Relaxed structures from a DFT study of an O vacancy holding one H in amorphous In-Ga-Zn oxide (In:Ga:Zn = 2:3:1)

They can include metastable forms and reference structures, such as a clean host or a free molecule. Learned potentials proposed many of the starting structures, and made any amorphous part.

A periodic cell (Ga36HIn24O101Zn12, net moment 1 μB), relaxed in HSE06:
174
Lattice="12.9819 0 0 0 12.9819 0 0 0 12.9819" pbc="T T T"
O 10.44 10.787 0.074
O 0.33 9.48 0.188
Ga 2.877 3.159 0.524
O 6.983 3.853 0.641
O 7.207 11.043 0.628
O 2.172 11.87 0.63
Ga 8.42 4.976 0.749
O 3.592 8.999 0.73
O 9.912 3.9 0.944
O 0.027 2.274 0.993
Ga 0.358 6.079 0.974
O 6.585 7.891 1.047
Ga 8.831 10.425 1.031
In 6.781 0.04 1.134
O 1.733 4.559 1.089
O 11.782 7.258 1.194
In 1.183 0.576 1.254
O 9.313 8.687 1.329
In 11.442 9.274 1.294
Ga 3.203 5.739 1.365
O 4.212 4.107 1.488
Zn 1.742 9.015 1.517
In 3.904 10.997 1.465
O 10.38 0.899 1.714
O 2.898 1.731 1.808
Ga 4.954 8.247 1.796
O 1.663 7.115 1.868
Ga 5.861 3.832 2.145
O 4.941 12.638 2.111
Ga 7.985 7.794 2.244
Ga 9.929 2.616 2.275
O 8.633 6.019 2.311
Ga 12.95 3.361 2.424
O 12.499 5.122 2.361
O 4.3 6.723 2.493
O 9.61 11.025 2.619
In 10.765 6.229 2.666
O 7.968 0.347 2.83
O 5.021 9.744 2.845
Ga 4.268 1.166 2.886
O 12.556 9.941 2.987
O 5.794 2.194 3.074
O 2.445 10.283 3.074
Ga 9.738 12.782 3.073
O 0.897 12.928 3.215
O 8.404 3.033 3.275
O 11.326 3.017 3.429
O 6.314 5.013 3.45
Ga 0.899 11.119 3.608
Zn 1.622 7.164 3.831
O 7.915 8.609 3.85
O 1.042 2.892 3.884
O 10.747 7.838 3.977
Ga 7.304 1.53 4.073
Ga 8.037 4.699 4.075
O 2.449 5.457 4.211
Zn 9.262 9.958 4.189
Ga 1.592 1.215 4.402
Ga 4 9.729 4.411
O 3.448 0.992 4.54
O 9.857 5.27 4.494
In 4.442 6.154 4.477
Ga 12.026 9.04 4.598
O 10.391 12.972 4.725
O 3.233 8.07 4.788
O 6.306 0.189 5.032
Ga 11.19 4.028 4.984
Ga 1.349 4.328 5.066
O 0.461 8.043 5.123
O 6.059 7.207 5.311
O 10.781 10.124 5.408
O 0.493 11.092 5.396
O 12.659 5.012 5.543
Zn 9.852 7.041 5.516
Ga 7.016 8.778 5.521
O 5.486 9.893 5.543
O 8.129 1.948 5.745
O 8.039 10.421 5.84
O 7.497 4.651 5.885
Zn 11.819 12.026 5.873
O 0.951 0.671 6.011
O 3.022 10.629 6.035
Ga 7.202 12.06 6.232
In 4.718 0.795 6.281
O 4.683 5.203 6.335
O 10.807 3.044 6.429
In 2.026 8.612 6.433
In 9.913 1.078 6.528
O 2.095 3.544 6.517
Ga 1.776 11.992 6.546
Ga 6.41 5.972 6.579
O 8.35 7.683 6.598
H 11.592 0.452 6.913
Ga 7.236 3.093 6.86
O 10.859 7.118 7.226
In 9.701 10.633 7.228
O 5.61 2.356 7.34
O 8.686 12.495 7.272
O 1.747 6.447 7.354
O 5.744 12.168 7.393
O 3.043 0.388 7.452
In 12.658 6.206 7.482
In 4.704 10.22 7.456
In 1.423 1.969 7.68
In 3.212 4.949 7.705
O 11.569 11.159 7.79
O 3.636 8.426 8.002
Ga 11.638 3.012 8.083
O 0.783 8.947 8.067
Ga 9.333 7.589 8.187
O 6.439 6.162 8.345
O 6.318 9.137 8.292
O 1.283 11.745 8.315
O 8.004 3.637 8.417
O 10.324 1.908 8.741
O 12.263 4.572 8.741
Ga 12.962 10.479 8.689
O 3.143 3.283 8.935
O 9.376 9.373 8.89
Zn 4.974 2.529 9.191
In 2.089 7.62 9.207
O 4.009 11.203 9.195
In 5.267 7.61 9.281
Zn 5.62 12.514 9.312
Ga 2.659 12.719 9.263
Ga 8.825 2.455 9.55
Zn 7.495 9.761 9.583
O 1.499 1.297 9.713
O 3.646 6.103 9.665
O 9.034 6.536 9.658
O 0.184 6.829 9.689
In 7.414 5.123 9.863
O 4.296 0.795 10.046
O 7.481 1.274 10.055
O 6.902 11.53 10.367
O 5.783 3.796 10.504
O 12.515 10.215 10.522
Ga 2.359 2.847 10.557
Ga 12.83 5.224 10.637
Ga 3.625 10.377 10.813
O 9.809 12.058 10.816
O 2.217 8.919 10.937
Ga 8.138 12.763 10.908
O 0.694 3.616 10.95
O 6.081 6.409 10.99
O 4.936 8.999 10.966
In 10.134 10.016 10.953
O 2.36 11.862 10.954
O 8.558 3.572 11.062
Ga 4.502 5.204 11.218
O 11.121 5.147 11.338
Ga 10.001 6.579 11.258
In 0.019 8.209 11.408
O 10.891 8.159 11.431
O 7.988 9.228 11.423
O 10.964 1.829 11.646
In 0.005 1.84 11.771
O 3.489 3.699 11.764
In 6.84 2.522 11.888
Zn 10.316 3.552 12.028
Zn 6.338 10.362 11.966
In 0.747 11.209 12.047
In 3.812 0.271 12.085
Zn 7.171 7.566 12.147
Zn 3.585 7.978 12.051
O 0.537 6.329 12.152
O 2.177 1.643 12.303
O 4.58 11.289 12.307
O 8.609 6.211 12.412
O 8.273 0.585 12.612
O 12.669 12.868 12.644
In 10.484 0.075 12.688
O 3.859 6.249 12.661
O 5.542 1.233 12.845

A periodic cell (Ga36HIn24O101Zn12, charge -1), relaxed in r2SCAN:
174
Lattice="12.9819 0 0 0 12.9819 0 0 0 12.9819" pbc="T T T"
Ga 8.644 4.511 0.106
O 0.329 9.535 0.124
O 10.325 10.765 0.06
Ga 2.865 3.178 0.47
O 2.213 12.062 0.525
O 7.067 3.689 0.644
O 3.599 9.005 0.689
O 7.087 10.914 0.789
O 12.753 2.502 0.93
O 10.121 3.846 0.947
In 1.019 0.783 1.032
Ga 0.361 6.088 0.974
O 6.582 7.881 1.038
O 1.743 4.581 1.116
Ga 8.782 10.431 1.127
O 11.772 7.243 1.154
In 11.42 9.263 1.208
Ga 3.232 5.735 1.333
In 6.758 12.952 1.253
O 4.291 4.104 1.353
O 9.3 8.69 1.409
Zn 1.723 9.029 1.441
In 3.838 11.025 1.433
O 1.682 7.145 1.814
Ga 4.957 8.274 1.777
O 10.41 0.939 1.913
O 2.785 1.827 1.851
Ga 5.92 3.832 2.109
Ga 7.97 7.693 2.249
O 4.882 12.642 2.165
Ga 9.92 2.678 2.35
Ga 12.898 3.435 2.464
O 12.537 5.221 2.473
O 8.578 5.96 2.486
O 4.314 6.728 2.462
In 10.674 6.196 2.583
O 9.645 11.072 2.693
O 5.001 9.776 2.832
Ga 4.191 1.209 2.853
O 12.515 9.952 2.925
O 2.375 10.296 2.927
O 7.99 0.336 2.961
O 5.779 2.173 3.034
O 0.828 0.028 3.075
Ga 9.758 12.807 3.243
O 8.394 3.054 3.358
Ga 0.864 11.193 3.426
O 11.319 3.054 3.509
O 6.233 4.94 3.525
Zn 1.667 7.182 3.757
O 7.878 8.634 3.819
O 1.007 2.919 3.887
O 10.71 7.862 3.933
Ga 7.265 1.592 4.105
Ga 8.043 4.79 4.054
Zn 9.357 9.807 4.134
O 2.461 5.469 4.17
Ga 1.559 1.216 4.324
In 4.478 6.11 4.444
Ga 4.073 9.739 4.421
O 3.424 1.009 4.538
Ga 12.068 8.99 4.508
O 9.894 5.291 4.587
O 3.267 8.086 4.739
O 10.499 0.062 4.93
O 6.315 0.159 5.022
Ga 11.195 4.059 5.042
Ga 1.37 4.35 5.053
O 0.476 7.984 5.074
O 6.078 7.214 5.286
O 0.581 11.087 5.259
O 10.861 10.096 5.398
Zn 9.863 7.053 5.509
Ga 7.062 8.773 5.516
O 5.571 9.93 5.544
O 12.688 4.958 5.664
Zn 11.88 11.899 5.703
O 8.002 1.97 5.839
O 8.121 10.415 5.832
O 3.092 10.628 5.949
O 0.936 0.664 5.975
O 7.554 4.656 5.958
Ga 7.217 12.013 6.216
In 4.806 0.853 6.274
O 4.705 5.233 6.348
O 10.757 2.982 6.435
O 2.239 3.542 6.419
In 2.046 8.616 6.377
Ga 1.842 12.001 6.427
In 9.751 1.162 6.615
Ga 6.439 5.989 6.566
O 8.35 7.671 6.606
Ga 7.296 3.156 7.07
O 10.869 7.245 7.202
In 9.764 10.622 7.21
O 1.774 6.463 7.317
O 8.721 12.488 7.287
O 3.138 0.324 7.377
O 5.608 2.425 7.449
In 4.744 10.233 7.449
O 5.815 12.177 7.428
In 12.667 6.328 7.476
In 1.7 1.964 7.618
In 3.232 4.949 7.715
O 11.619 11.459 7.688
H 12.855 2.237 7.86
O 3.646 8.454 7.959
O 0.689 8.93 7.957
Ga 11.578 3.158 8.082
Ga 9.338 7.582 8.209
O 1.388 11.651 8.192
O 6.487 6.14 8.342
O 6.362 9.124 8.276
O 8.234 3.509 8.631
Ga 12.968 10.521 8.601
O 12.049 4.742 8.729
O 10.41 1.818 8.751
O 9.412 9.388 8.877
O 2.93 3.304 8.984
Zn 4.748 2.523 9.234
In 2.106 7.639 9.161
O 4.061 11.183 9.197
Ga 2.699 12.653 9.225
In 5.312 7.596 9.289
Zn 5.659 12.496 9.354
O 1.579 1.18 9.577
O 3.67 6.124 9.621
Zn 7.5 9.762 9.596
O 9.082 6.527 9.693
O 0.209 6.839 9.664
In 7.436 5.083 9.858
In 11.747 0.364 9.964
O 4.34 0.756 10.06
Ga 9.16 2.458 10.079
O 7.664 1.33 10.322
O 12.492 10.199 10.416
O 6.938 11.518 10.408
O 5.664 3.797 10.451
Ga 12.793 5.232 10.611
Ga 1.992 2.719 10.677
O 9.877 12.043 10.653
Ga 3.631 10.35 10.815
O 2.232 8.888 10.897
O 4.954 8.975 10.945
O 2.333 11.787 10.891
O 0.347 3.512 10.963
O 6.111 6.369 10.998
In 10.098 9.966 10.985
Ga 8.193 12.702 11.02
Ga 4.415 5.177 11.173
O 8.416 3.752 11.317
Ga 10.068 6.504 11.314
O 10.554 1.809 11.43
O 11.139 5.032 11.449
In 0.059 8.224 11.379
O 7.978 9.195 11.425
O 10.922 8.126 11.453
O 3.282 3.757 11.67
In 6.616 2.52 11.848
Zn 3.597 7.967 12.029
Zn 6.345 10.317 12.026
In 0.65 11.329 11.988
In 3.731 0.222 12.119
O 0.56 6.328 12.137
Zn 7.205 7.49 12.179
O 2.189 1.656 12.322
Zn 11.692 3.208 12.324
O 4.588 11.249 12.283
O 3.866 6.245 12.626
O 8.719 6.259 12.554
O 8.359 0.223 12.813
In 10.473 0.151 12.9
O 5.533 1.124 12.875
O 12.49 12.738 12.931

A periodic cell (Ga36HIn24O101Zn12, charge -1), relaxed in HSE06:
174
Lattice="12.9819 0 0 0 12.9819 0 0 0 12.9819" pbc="T T T"
Ga 8.646 4.493 0.081
O 0.317 9.549 0.097
O 10.323 10.75 0.067
Ga 2.868 3.196 0.468
O 2.225 12.092 0.496
O 7.066 3.686 0.631
O 3.625 9.018 0.688
O 7.079 10.901 0.794
O 12.767 2.496 0.93
O 10.103 3.801 0.916
In 1.036 0.793 1.018
Ga 0.367 6.101 0.977
O 1.762 4.608 1.1
O 6.585 7.879 1.069
Ga 8.778 10.433 1.13
O 11.787 7.274 1.19
In 11.425 9.278 1.206
In 6.756 12.932 1.244
O 4.302 4.116 1.345
Ga 3.248 5.748 1.316
O 9.305 8.701 1.437
Zn 1.722 9.031 1.393
In 3.808 11.04 1.441
O 2.794 1.844 1.846
O 1.686 7.156 1.804
Ga 4.959 8.294 1.795
O 10.399 0.942 1.919
Ga 5.927 3.837 2.104
O 4.875 12.652 2.145
Ga 9.905 2.681 2.345
Ga 7.981 7.698 2.27
O 12.511 5.205 2.43
Ga 12.872 3.422 2.466
O 8.611 5.976 2.51
O 4.303 6.746 2.468
In 10.691 6.225 2.607
O 9.597 11.088 2.703
Ga 4.196 1.219 2.844
O 2.307 10.303 2.844
O 7.976 0.355 2.944
O 4.961 9.795 2.854
O 12.449 10.005 2.93
O 5.773 2.19 3.046
O 0.846 0.048 3.058
Ga 9.739 12.816 3.241
O 8.386 3.061 3.353
Ga 0.838 11.211 3.399
O 11.301 3.062 3.506
O 6.243 4.957 3.508
Zn 1.704 7.209 3.746
O 7.879 8.623 3.845
O 1 2.931 3.881
O 10.727 7.844 3.967
Ga 7.259 1.596 4.101
Ga 8.045 4.792 4.057
O 2.462 5.485 4.187
Zn 9.336 9.83 4.151
Ga 1.572 1.231 4.31
In 4.482 6.109 4.438
O 3.437 1.024 4.529
Ga 12.063 9.005 4.499
Ga 4.126 9.723 4.476
O 9.883 5.276 4.616
O 3.288 8.093 4.761
O 10.489 0.057 4.924
O 6.331 0.158 5.039
Ga 11.188 4.049 5.05
Ga 1.358 4.362 5.043
O 0.508 8.047 5.036
O 0.591 11.127 5.235
O 6.078 7.197 5.309
O 10.853 10.086 5.411
Zn 9.888 7.035 5.538
O 12.674 4.972 5.645
Ga 7.088 8.742 5.551
O 5.602 9.906 5.589
Zn 11.869 11.879 5.697
O 8.015 1.972 5.829
O 8.13 10.411 5.855
O 3.108 10.631 5.942
O 0.975 0.688 5.966
O 7.521 4.637 5.954
Ga 7.224 12.004 6.23
In 4.812 0.834 6.268
O 4.667 5.222 6.338
O 10.799 2.945 6.434
O 2.18 3.57 6.442
In 2.045 8.621 6.376
Ga 1.851 12.013 6.413
In 9.75 1.16 6.602
Ga 6.395 5.949 6.572
O 8.378 7.682 6.622
Ga 7.29 3.137 7.065
O 10.887 7.215 7.236
In 9.767 10.622 7.224
O 1.756 6.476 7.323
O 8.736 12.488 7.277
O 3.151 0.329 7.37
O 5.61 2.4 7.434
O 5.82 12.162 7.431
In 12.668 6.28 7.499
In 4.748 10.221 7.471
In 1.713 1.965 7.613
In 3.202 4.965 7.712
O 11.622 11.438 7.678
H 12.848 2.136 7.894
O 3.642 8.455 7.956
O 0.721 8.956 7.962
Ga 11.602 3.111 8.09
Ga 9.354 7.583 8.222
O 1.387 11.676 8.175
O 6.462 6.127 8.34
O 6.352 9.111 8.301
O 8.203 3.494 8.632
Ga 0.001 10.536 8.601
O 12.093 4.692 8.727
O 10.389 1.82 8.752
O 9.409 9.387 8.879
O 2.941 3.323 8.973
Zn 4.743 2.522 9.221
In 2.101 7.656 9.156
O 4.051 11.184 9.195
Ga 2.698 12.658 9.221
In 5.306 7.589 9.294
Zn 5.656 12.485 9.359
O 1.616 1.201 9.566
O 3.664 6.137 9.613
Zn 7.499 9.761 9.606
O 9.072 6.516 9.688
O 0.221 6.829 9.665
In 7.425 5.079 9.844
In 11.729 0.333 9.961
O 4.347 0.753 10.064
Ga 9.148 2.447 10.079
O 7.67 1.319 10.362
O 12.513 10.195 10.409
O 6.937 11.516 10.418
O 5.661 3.795 10.452
Ga 12.804 5.236 10.628
O 9.858 12 10.64
Ga 2.003 2.726 10.675
Ga 3.62 10.354 10.813
O 2.237 8.879 10.895
O 4.952 8.984 10.934
O 2.319 11.782 10.877
O 0.367 3.525 10.983
O 6.113 6.368 10.988
In 10.072 9.949 11.005
Ga 8.2 12.686 11.038
Ga 4.411 5.182 11.16
O 8.404 3.753 11.297
Ga 10.063 6.495 11.302
O 10.538 1.793 11.438
O 11.139 5.031 11.43
O 10.919 8.119 11.422
In 0.051 8.235 11.363
O 7.975 9.188 11.434
O 3.286 3.766 11.664
In 6.603 2.528 11.841
Zn 3.616 7.979 12.029
Zn 6.331 10.323 12.027
In 0.637 11.347 11.971
In 3.737 0.224 12.111
O 0.529 6.351 12.143
Zn 7.204 7.475 12.198
O 2.215 1.667 12.32
Zn 11.693 3.195 12.312
O 4.568 11.252 12.278
O 8.725 6.244 12.549
O 3.875 6.252 12.613
O 8.387 0.157 12.834
In 10.487 0.162 12.914
O 5.56 1.104 12.856
O 12.492 12.726 12.957

A periodic cell (Ga36In24O102Zn12), relaxed in r2SCAN:
174
Lattice="12.9819 0 0 0 12.9819 0 0 0 12.9819" pbc="T T T"
Ga 8.589 4.502 0.069
O 10.449 10.812 0.106
O 0.329 9.478 0.165
Ga 2.892 3.177 0.578
O 7.014 3.725 0.613
O 2.107 11.986 0.6
O 3.548 9.016 0.746
O 7.197 11.01 0.742
O 10.044 3.805 0.936
In 1.03 0.781 0.991
O 12.772 2.491 0.95
Ga 0.365 6.065 0.997
O 6.569 7.915 1.035
O 11.765 7.217 1.144
Ga 8.858 10.473 1.132
In 6.801 0.035 1.239
O 1.743 4.572 1.178
In 11.434 9.234 1.264
Ga 3.224 5.749 1.396
O 9.309 8.707 1.366
O 4.273 4.115 1.452
In 3.847 11.029 1.461
Zn 1.705 9.024 1.551
O 10.46 0.879 1.817
Ga 4.942 8.27 1.802
O 2.755 1.806 1.933
O 1.656 7.13 1.878
Ga 5.927 3.834 2.13
O 4.908 12.648 2.141
Ga 7.972 7.72 2.221
Ga 9.911 2.603 2.337
Ga 12.922 3.411 2.499
O 12.5 5.182 2.454
O 8.585 5.989 2.465
O 4.298 6.744 2.525
In 10.679 6.213 2.614
O 9.702 11.057 2.714
O 5.013 9.774 2.843
O 8.046 0.361 2.947
Ga 4.204 1.185 2.873
O 12.596 9.904 2.942
O 5.788 2.161 3.024
O 2.432 10.341 3.038
O 0.773 0.026 3.052
Ga 9.816 12.804 3.219
O 8.388 3.061 3.313
O 11.309 3.01 3.483
O 6.243 4.956 3.523
Ga 0.874 11.208 3.478
Zn 1.667 7.157 3.831
O 7.878 8.665 3.784
O 1.004 2.914 3.934
O 10.711 7.892 3.945
Ga 8.057 4.807 4.019
Ga 7.268 1.584 4.098
Zn 9.379 9.794 4.149
O 2.478 5.452 4.247
Ga 1.546 1.196 4.314
Ga 4.001 9.774 4.404
O 3.409 0.959 4.542
In 4.497 6.094 4.502
O 9.916 5.286 4.559
Ga 12.081 9.007 4.563
O 3.241 8.108 4.779
O 10.486 0.083 4.929
O 6.296 0.165 5.005
Ga 11.204 4.032 5.014
Ga 1.37 4.333 5.111
O 0.455 7.961 5.139
O 6.031 7.302 5.286
O 0.544 11.078 5.296
Ga 7.002 8.853 5.43
O 10.853 10.114 5.411
Zn 9.857 7.037 5.513
O 5.523 10.027 5.512
O 12.675 4.965 5.647
Zn 11.866 11.95 5.748
O 7.959 2.035 5.811
O 8.096 10.392 5.838
O 7.556 4.753 5.905
O 0.927 0.653 5.965
O 3.043 10.65 6.026
Ga 7.17 11.994 6.188
In 4.742 0.818 6.263
O 10.801 2.939 6.391
O 4.789 5.28 6.424
In 2.03 8.622 6.422
O 2.176 3.53 6.517
Ga 1.786 12.008 6.49
In 9.686 1.181 6.62
Ga 6.567 6.162 6.591
O 8.299 7.593 6.608
Ga 7.127 3.25 6.926
O 10.862 7.23 7.201
In 9.748 10.644 7.219
O 8.67 12.481 7.25
O 5.504 2.444 7.363
O 1.769 6.446 7.355
In 4.72 10.251 7.446
O 5.777 12.204 7.416
O 3.08 0.367 7.457
In 12.656 6.287 7.475
In 1.581 1.94 7.694
In 3.263 4.939 7.73
O 11.609 11.424 7.697
O 3.623 8.475 8.007
O 0.689 8.938 8.014
Ga 11.404 3.137 8.117
Ga 9.329 7.577 8.205
O 6.337 9.183 8.297
O 1.332 11.708 8.278
O 12.621 1.809 8.375
O 6.491 6.271 8.374
O 7.934 3.648 8.534
Ga 12.934 10.521 8.627
O 10.071 1.937 8.691
O 12.043 4.694 8.737
O 9.409 9.385 8.876
O 2.952 3.268 9.018
Zn 4.807 2.528 9.196
In 2.079 7.62 9.191
O 4.082 11.189 9.222
In 5.263 7.656 9.302
Zn 5.698 12.529 9.339
Ga 2.739 12.628 9.259
Zn 7.512 9.772 9.604
O 3.655 6.127 9.659
O 9.105 6.505 9.688
O 0.186 6.795 9.689
O 1.644 1.143 9.84
Ga 8.785 2.535 9.788
In 7.372 5.182 9.889
O 4.359 0.772 10.068
O 7.468 1.302 10.234
In 12.576 1.398 10.446
O 6.936 11.528 10.423
O 5.639 3.833 10.454
O 12.479 10.233 10.455
Ga 12.784 5.159 10.599
Ga 2.214 2.807 10.735
Ga 3.663 10.348 10.838
O 9.853 12.077 10.781
O 0.446 3.422 10.918
O 2.196 8.889 10.929
O 2.387 11.773 10.945
O 6.077 6.416 11.045
O 4.939 8.973 11.002
In 10.145 10.013 10.988
Ga 8.169 12.75 11.012
Ga 4.44 5.246 11.228
O 8.383 3.706 11.251
Ga 10.077 6.507 11.307
O 10.918 8.134 11.449
In 0.045 8.164 11.414
O 8.001 9.216 11.433
O 10.83 1.868 11.475
O 11.156 5.027 11.491
In 6.564 2.529 11.847
O 3.355 3.822 11.787
Zn 6.38 10.347 12.044
In 0.726 11.214 12.026
In 3.778 0.222 12.111
Zn 3.537 7.987 12.082
O 0.571 6.256 12.151
Zn 7.21 7.539 12.191
O 12.653 0.005 12.302
O 4.604 11.255 12.338
O 2.291 1.688 12.394
O 8.695 6.235 12.504
Zn 11.49 3.347 12.587
In 10.516 0.132 12.72
O 8.349 0.443 12.75
O 3.871 6.285 12.702
O 5.505 1.164 12.915

A periodic cell (Ga36HIn24O101Zn12, charge +1), relaxed in r2SCAN:
174
Lattice="12.9819 0 0 0 12.9819 0 0 0 12.9819" pbc="T T T"
O 10.457 10.815 0.091
O 0.338 9.43 0.18
Ga 2.903 3.127 0.559
O 6.999 3.865 0.637
O 7.238 11.055 0.652
O 9.958 3.744 0.814
Ga 8.515 4.876 0.76
O 1.991 11.698 0.808
O 0.046 2.285 0.893
O 3.66 9.015 0.902
O 6.591 7.859 0.969
Ga 0.425 6.186 1.143
Ga 8.864 10.44 1.087
In 6.806 0.066 1.197
O 1.749 4.533 1.188
O 9.371 8.676 1.235
In 1.137 0.563 1.251
O 11.828 7.281 1.281
In 11.474 9.304 1.29
O 4.227 4.075 1.543
Ga 3.274 5.718 1.473
In 3.887 11.029 1.459
Zn 1.719 9.047 1.556
O 10.392 0.773 1.755
O 2.94 1.627 1.754
Ga 5.035 8.187 1.899
O 1.789 7.151 1.984
Ga 8.062 7.676 2.046
Ga 5.897 3.805 2.147
Ga 10.033 2.543 2.224
O 4.984 12.547 2.214
Ga 0.136 3.406 2.304
O 8.715 5.93 2.323
O 12.585 5.152 2.458
O 4.427 6.649 2.606
In 10.828 6.222 2.745
O 9.691 10.955 2.698
O 7.982 0.291 2.948
Ga 4.231 1.086 2.941
O 5.781 2.122 2.974
O 12.709 9.891 2.971
O 0.811 0 3.249
O 8.512 3.001 3.226
O 5.234 9.486 3.178
O 2.575 10.398 3.184
Ga 9.749 12.723 3.183
O 11.486 2.92 3.3
O 6.407 4.882 3.533
O 7.916 8.509 3.631
Ga 0.942 11.184 3.609
O 1.167 2.904 3.806
Zn 1.866 7.187 3.954
Ga 7.213 1.565 4.073
Ga 8.194 4.634 4.127
O 10.762 7.844 4.068
Zn 9.358 9.663 4.167
O 2.693 5.471 4.308
Ga 1.495 1.228 4.492
O 10.075 5.172 4.497
Ga 3.831 9.859 4.524
O 3.353 0.91 4.568
In 4.766 6.024 4.597
Ga 12.121 9.023 4.6
Ga 6.559 9.149 4.713
O 10.394 0.078 4.874
Ga 11.379 3.844 4.885
O 6.196 0.219 5.003
Ga 1.535 4.292 5.012
O 3.302 8.136 4.967
O 0.537 8.026 5.132
O 6.061 7.497 5.425
O 10.826 10.106 5.381
O 0.483 11.161 5.392
O 12.799 4.868 5.513
O 5.37 10.361 5.517
O 7.935 10.323 5.572
O 7.73 2.347 5.689
Zn 10.23 6.802 5.678
Zn 11.746 11.97 5.786
O 7.731 5.041 5.885
O 0.751 0.782 6.119
Ga 6.956 11.874 6.067
O 10.791 2.795 6.229
O 2.892 10.64 6.204
In 4.643 0.824 6.329
In 9.394 1.217 6.418
O 2.338 3.46 6.409
O 5.079 4.881 6.355
Ga 7.175 6.672 6.617
In 1.974 8.611 6.563
Ga 1.679 12.08 6.632
Ga 6.666 3.648 6.718
O 8.776 7.606 6.74
In 9.589 10.581 7.11
O 8.512 12.409 7.056
O 5.416 2.397 7.399
O 1.893 6.332 7.398
O 11.209 6.88 7.387
O 5.682 12.216 7.427
O 2.926 0.409 7.488
In 4.648 10.271 7.531
In 3.455 4.863 7.628
In 12.884 5.683 7.599
In 1.407 2.159 7.743
O 11.483 11.319 7.684
Ga 11.003 3.284 8.017
O 3.625 8.455 8.098
O 12.829 3.59 8.174
O 0.723 8.922 8.222
O 7.664 3.705 8.311
O 6.536 6.327 8.276
Ga 9.729 7.528 8.334
O 6.316 9.229 8.31
O 1.172 11.78 8.391
O 9.935 1.785 8.46
H 10.362 4.57 8.597
Ga 12.841 10.514 8.652
O 9.519 9.368 8.878
O 3.074 3.298 8.968
Ga 8.475 2.428 9.33
Zn 4.954 2.549 9.257
In 2.128 7.49 9.258
In 5.297 7.657 9.296
O 3.966 11.262 9.257
Zn 5.643 12.592 9.326
Ga 2.585 12.745 9.308
Zn 7.557 9.754 9.57
O 3.743 6.075 9.691
O 0.266 6.513 9.731
O 1.402 1.328 9.752
In 7.42 5.184 9.809
O 9.138 6.532 9.751
O 7.272 1.205 10.033
O 4.238 0.835 10.053
O 6.868 11.508 10.398
O 5.77 3.827 10.546
O 12.439 10.245 10.508
Ga 2.389 2.857 10.62
Ga 3.606 10.397 10.844
O 9.761 12.064 10.825
O 8.543 3.517 10.905
Ga 8.091 12.765 10.931
O 0.727 3.613 11.041
O 6.122 6.436 10.989
O 2.221 8.871 10.991
O 4.93 9.033 11.041
In 10.147 10.015 10.979
O 2.34 11.886 11.032
Ga 0.038 5.255 11.086
Ga 4.542 5.226 11.277
In 0.069 8.252 11.342
O 11.22 5.102 11.421
Ga 10.081 6.534 11.355
O 10.963 8.13 11.446
O 8.034 9.225 11.402
O 10.978 1.748 11.493
In 0.029 1.726 11.606
O 3.495 3.739 11.828
In 6.853 2.534 11.91
Zn 10.301 3.454 11.853
Zn 6.347 10.349 11.986
In 3.873 0.322 12.079
Zn 7.237 7.56 12.099
In 0.716 11.189 12.074
Zn 3.626 8.01 12.16
O 2.212 1.626 12.287
O 0.689 6.468 12.322
O 4.565 11.316 12.364
O 8.667 6.192 12.483
O 8.251 0.66 12.608
O 12.653 12.855 12.641
In 10.474 0.081 12.681
O 3.904 6.269 12.751
O 5.554 1.257 12.914
